Relaxed structures from a DFT study of an α-In2Se3-type monolayer of In2Se3; at -1% biaxial strain

They can include metastable forms, forms that only their symmetry keeps from distorting, and reference structures, such as a clean host or a free molecule. Many lattices were held, and may come from another functional.

A free-standing sheet (2 In and 3 Se atoms), relaxed in r2SCAN+rVV10:
5
Lattice="3.4561 -1.9954 0 3.4561 1.9954 0 0 0 21" pbc="T T F"
Se 5.53 0 7.328
In 0.922 0 8.642
Se 3.226 0 10.5
In 5.53 0 12.358
Se 0.922 0 13.672

A free-standing sheet (2 In and 3 Se atoms), relaxed in r2SCAN+rVV10:
5
Lattice="3.4561 -1.9954 0 3.4561 1.9954 0 0 0 21" pbc="T T F"
Se 0.003 0 7.105
In 2.307 0 8.371
Se 2.303 0 10.878
In 4.606 0 12.577
Se 6.91 0 13.907

A free-standing sheet (2 In and 3 Se atoms), relaxed in r2SCAN+rVV10:
5
Lattice="3.4561 -1.9954 0 3.4561 1.9954 0 0 0 21" pbc="T T F"
Se 5.653 0 7.276
In 1.022 0 8.579
Se 2.847 0 10.515
In 5.631 0 12.406
Se 0.976 0 13.724

A free-standing sheet (2 In and 3 Se atoms), relaxed in r2SCAN+rVV10:
5
Lattice="3.4561 -1.9954 0 3.4561 1.9954 0 0 0 21" pbc="T T F"
Se 2.765 0 7.1
In 5.069 0 8.365
Se 5.069 0 10.872
In 2.765 0 12.571
Se 0.461 0 13.9

A free-standing sheet (2 In and 3 Se atoms), relaxed in r2SCAN+rVV10:
5
Lattice="3.4561 -1.9954 0 3.4561 1.9954 0 0 0 21" pbc="T T F"
Se 5.612 -0.036 7.278
In 0.993 -0.079 8.59
Se 2.897 0.19 10.5
In 5.634 -0.022 12.41
Se 0.994 -0.053 13.722

A free-standing sheet (2 In and 3 Se atoms), relaxed in r2SCAN+rVV10 while held at one point of the path of reversal:
5
Lattice="3.4561 -1.9954 0 3.4561 1.9954 0 0 0 21" pbc="T T F"
Se 5.611 -0.037 7.283
In 0.992 -0.08 8.595
Se 2.898 0.191 10.505
In 5.633 -0.022 12.415
Se 0.994 -0.052 13.727

A free-standing sheet (2 In and 3 Se atoms), relaxed in r2SCAN with the lattice free:
5
Lattice="3.51 -2.0265 0 3.51 2.0265 0 0 0 21" pbc="T T F"
Se 0 0 7.143
In 2.34 0 8.375
Se 2.34 0 10.889
In 4.68 0 12.577
Se 0 0 13.88

A free-standing sheet (2 In and 3 Se atoms), relaxed in r2SCAN:
5
Lattice="3.4749 -2.0062 0 3.4749 2.0062 0 0 0 21" pbc="T T F"
Se 5.56 0 7.332
In 0.927 0 8.636
Se 3.243 0 10.5
In 5.56 0 12.364
Se 0.927 0 13.668

A free-standing sheet (2 In and 3 Se atoms), relaxed in r2SCAN:
5
Lattice="3.4749 -2.0062 0 3.4749 2.0062 0 0 0 21" pbc="T T F"
Se 3.475 2.006 7.112
In 2.317 -0.001 8.367
Se 2.317 0 10.879
In 4.633 0.001 12.578
Se 3.474 -2.005 13.9

A free-standing sheet (2 In and 3 Se atoms), relaxed in r2SCAN:
5
Lattice="3.4749 -2.0062 0 3.4749 2.0062 0 0 0 21" pbc="T T F"
Se 5.737 0 7.264
In 1.077 0 8.553
Se 2.823 0 10.531
In 5.632 0 12.42
Se 0.947 0 13.731

A free-standing sheet (2 In and 3 Se atoms), relaxed in r2SCAN:
5
Lattice="3.4749 -2.0062 0 3.4749 2.0062 0 0 0 21" pbc="T T F"
Se 2.78 0 7.107
In 5.096 0 8.361
Se 5.096 0 10.873
In 2.78 0 12.573
Se 0.463 0 13.893

A free-standing sheet (2 In and 3 Se atoms), relaxed in r2SCAN:
5
Lattice="3.4749 -2.0062 0 3.4749 2.0062 0 0 0 21" pbc="T T F"
Se 5.657 -0.025 7.275
In 1.01 -0.073 8.576
Se 2.888 0.205 10.5
In 5.665 -0.036 12.424
Se 0.996 -0.071 13.725

A free-standing sheet (2 In and 3 Se atoms), relaxed in r2SCAN while held at one point of the path of reversal:
5
Lattice="3.4749 -2.0062 0 3.4749 2.0062 0 0 0 21" pbc="T T F"
Se 5.656 -0.026 7.279
In 1.009 -0.074 8.581
Se 2.889 0.204 10.505
In 5.665 -0.035 12.428
Se 0.997 -0.069 13.73

A free-standing sheet (2 In and 3 Se atoms), relaxed in PBEsol:
5
Lattice="3.4498 -1.9917 0 3.4498 1.9917 0 0 0 21" pbc="T T F"
Se 5.52 0 7.338
In 0.92 0 8.657
Se 3.22 0 10.5
In 5.52 0 12.343
Se 0.92 0 13.662

A free-standing sheet (2 In and 3 Se atoms), relaxed in PBEsol:
5
Lattice="3.4498 -1.9917 0 3.4498 1.9917 0 0 0 21" pbc="T T F"
Se 0.005 0.001 7.109
In 2.305 0.001 8.382
Se 2.298 -0.001 10.896
In 4.596 -0.001 12.567
Se 6.895 0 13.903

A free-standing sheet (2 In and 3 Se atoms), relaxed in PBEsol:
5
Lattice="3.4498 -1.9917 0 3.4498 1.9917 0 0 0 21" pbc="T T F"
Se 5.618 0 7.293
In 0.995 0 8.603
Se 2.861 0 10.507
In 5.634 0 12.386
Se 0.99 0 13.71

A free-standing sheet (2 In and 3 Se atoms), relaxed in PBEsol:
5
Lattice="3.4498 -1.9917 0 3.4498 1.9917 0 0 0 21" pbc="T T F"
Se 2.76 0 7.104
In 5.06 0 8.376
Se 5.06 0 10.89
In 2.76 0 12.561
Se 0.46 0 13.896

A free-standing sheet (2 In and 3 Se atoms), relaxed in PBEsol:
5
Lattice="3.4498 -1.9917 0 3.4498 1.9917 0 0 0 21" pbc="T T F"
Se 5.594 -0.042 7.292
In 0.983 -0.083 8.609
Se 2.905 0.182 10.5
In 5.623 -0.013 12.391
Se 0.994 -0.044 13.708

A free-standing sheet (2 In and 3 Se atoms), relaxed in PBEsol while held at one point of the path of reversal:
5
Lattice="3.4498 -1.9917 0 3.4498 1.9917 0 0 0 21" pbc="T T F"
Se 5.594 -0.044 7.296
In 0.982 -0.086 8.614
Se 2.905 0.185 10.505
In 5.623 -0.013 12.396
Se 0.995 -0.042 13.713

A free-standing sheet (2 In and 3 Se atoms), relaxed in LDA:
5
Lattice="3.416 -1.9722 0 3.416 1.9722 0 0 0 21" pbc="T T F"
Se 5.466 0 7.358
In 0.911 0 8.673
Se 3.188 0 10.5
In 5.466 0 12.327
Se 0.911 0 13.642

A free-standing sheet (2 In and 3 Se atoms), relaxed in LDA:
5
Lattice="3.416 -1.9722 0 3.416 1.9722 0 0 0 21" pbc="T T F"
Se 0.004 0.001 7.129
In 2.282 0.001 8.396
Se 2.275 -0.001 10.892
In 4.552 0 12.551
Se 6.828 0 13.883

A free-standing sheet (2 In and 3 Se atoms), relaxed in LDA:
5
Lattice="3.416 -1.9722 0 3.416 1.9722 0 0 0 21" pbc="T T F"
Se 5.552 0 7.319
In 0.976 0 8.625
Se 2.852 0 10.505
In 5.579 0 12.366
Se 0.983 0 13.684

A free-standing sheet (2 In and 3 Se atoms), relaxed in LDA:
5
Lattice="3.416 -1.9722 0 3.416 1.9722 0 0 0 21" pbc="T T F"
Se 2.733 0 7.124
In 5.01 0 8.39
Se 5.01 0 10.887
In 2.733 0 12.545
Se 0.455 0 13.875

A free-standing sheet (2 In and 3 Se atoms), relaxed in LDA:
5
Lattice="3.416 -1.9722 0 3.416 1.9722 0 0 0 21" pbc="T T F"
Se 5.534 -0.042 7.317
In 0.969 -0.079 8.63
Se 2.893 0.171 10.5
In 5.563 -0.011 12.37
Se 0.982 -0.038 13.683

A free-standing sheet (2 In and 3 Se atoms), relaxed in LDA while held at one point of the path of reversal:
5
Lattice="3.416 -1.9722 0 3.416 1.9722 0 0 0 21" pbc="T T F"
Se 5.533 -0.044 7.322
In 0.968 -0.082 8.634
Se 2.892 0.171 10.504
In 5.565 -0.009 12.375
Se 0.983 -0.036 13.687

A free-standing sheet (2 In and 3 Se atoms), relaxed in LDA while held at one point of the path of reversal:
5
Lattice="3.416 -1.9722 0 3.416 1.9722 0 0 0 21" pbc="T T F"
Se 5.453 -0.077 7.324
In 0.884 -0.05 8.634
Se 3.445 0.205 10.501
In 5.362 -0.06 12.376
Se 0.797 -0.018 13.689

A free-standing sheet (2 In and 3 Se atoms), relaxed in LDA:
5
Lattice="3.416 -1.9722 0 3.416 1.9722 0 0 0 21" pbc="T T F"
Se 5.01 0.789 7.123
In 3.871 -1.183 8.455
Se 2.733 0.789 10.114
In 2.733 0.789 12.61
Se 5.01 0.789 13.877
